Relaxed structures: PtTe2 on BiI3

In the stack, the two sheets are strained by up to about 3% to share a cell.

The stack (Bi8I24Pt13Te26), relaxed in r2SCAN+rVV10:
71
Lattice="14.7156 0 0 -7.3578 12.7441 0 0 0 24.1848" pbc="T T F"
I 8.588 2.111 6.945
I 4.886 4.248 6.945
I 8.592 6.381 6.949
I 1.212 2.117 6.958
I -2.452 4.261 6.952
I 1.238 6.373 6.957
I -2.455 8.49 6.963
I 4.9 8.489 6.954
I -6.133 10.629 6.963
I 1.227 10.63 6.961
I -2.448 12.738 6.959
I 4.919 12.74 6.955
Bi 3.67 2.123 8.808
Bi 11.043 2.121 8.797
Bi -0.002 4.25 8.816
Bi 7.354 4.248 8.783
Bi 0.003 8.496 8.817
Bi 7.358 8.5 8.813
Bi -3.678 10.622 8.819
Bi 3.684 10.616 8.815
I 6.148 2.091 10.622
I 9.809 4.276 10.624
I 6.092 6.358 10.634
I 9.82 0.006 10.671
I -1.222 2.133 10.685
I 2.454 4.249 10.685
I -1.232 6.384 10.684
I 2.459 8.493 10.689
I 9.803 8.49 10.685
I -1.216 10.616 10.687
I 6.14 10.628 10.687
I -4.906 12.738 10.694
Te 12.757 0.816 14.427
Te 2.007 1.808 14.42
Te -0.821 4.736 14.427
Te 3.146 5.734 14.423
Te 7.115 6.71 14.447
Te -3.645 7.673 14.428
Te 0.306 8.663 14.42
Te 4.267 9.645 14.42
Te 8.234 10.63 14.413
Te -2.522 11.613 14.423
Te 1.425 12.589 14.442
Te 5.971 2.796 14.456
Te 9.936 3.758 14.463
Pt 0.311 0.169 15.769
Pt 4.268 1.151 15.776
Pt 8.231 2.13 15.797
Pt 12.201 3.105 15.785
Pt 1.444 4.092 15.768
Pt 5.405 5.081 15.788
Pt 9.371 6.052 15.794
Pt -1.384 7.027 15.774
Pt 2.572 8.016 15.77
Pt 6.536 8.999 15.771
Pt -4.219 9.972 15.762
Pt -0.263 10.95 15.776
Pt 3.701 11.931 15.771
Te 6.525 0.491 17.129
Te 10.502 1.468 17.132
Te -0.243 2.456 17.121
Te 3.702 3.442 17.124
Te 7.667 4.424 17.139
Te -3.073 5.393 17.132
Te 0.88 6.378 17.12
Te 4.835 7.374 17.124
Te 8.801 8.35 17.121
Te -1.96 9.314 17.118
Te 2.003 10.297 17.121
Te 5.966 11.285 17.115
Te -4.787 12.254 17.113
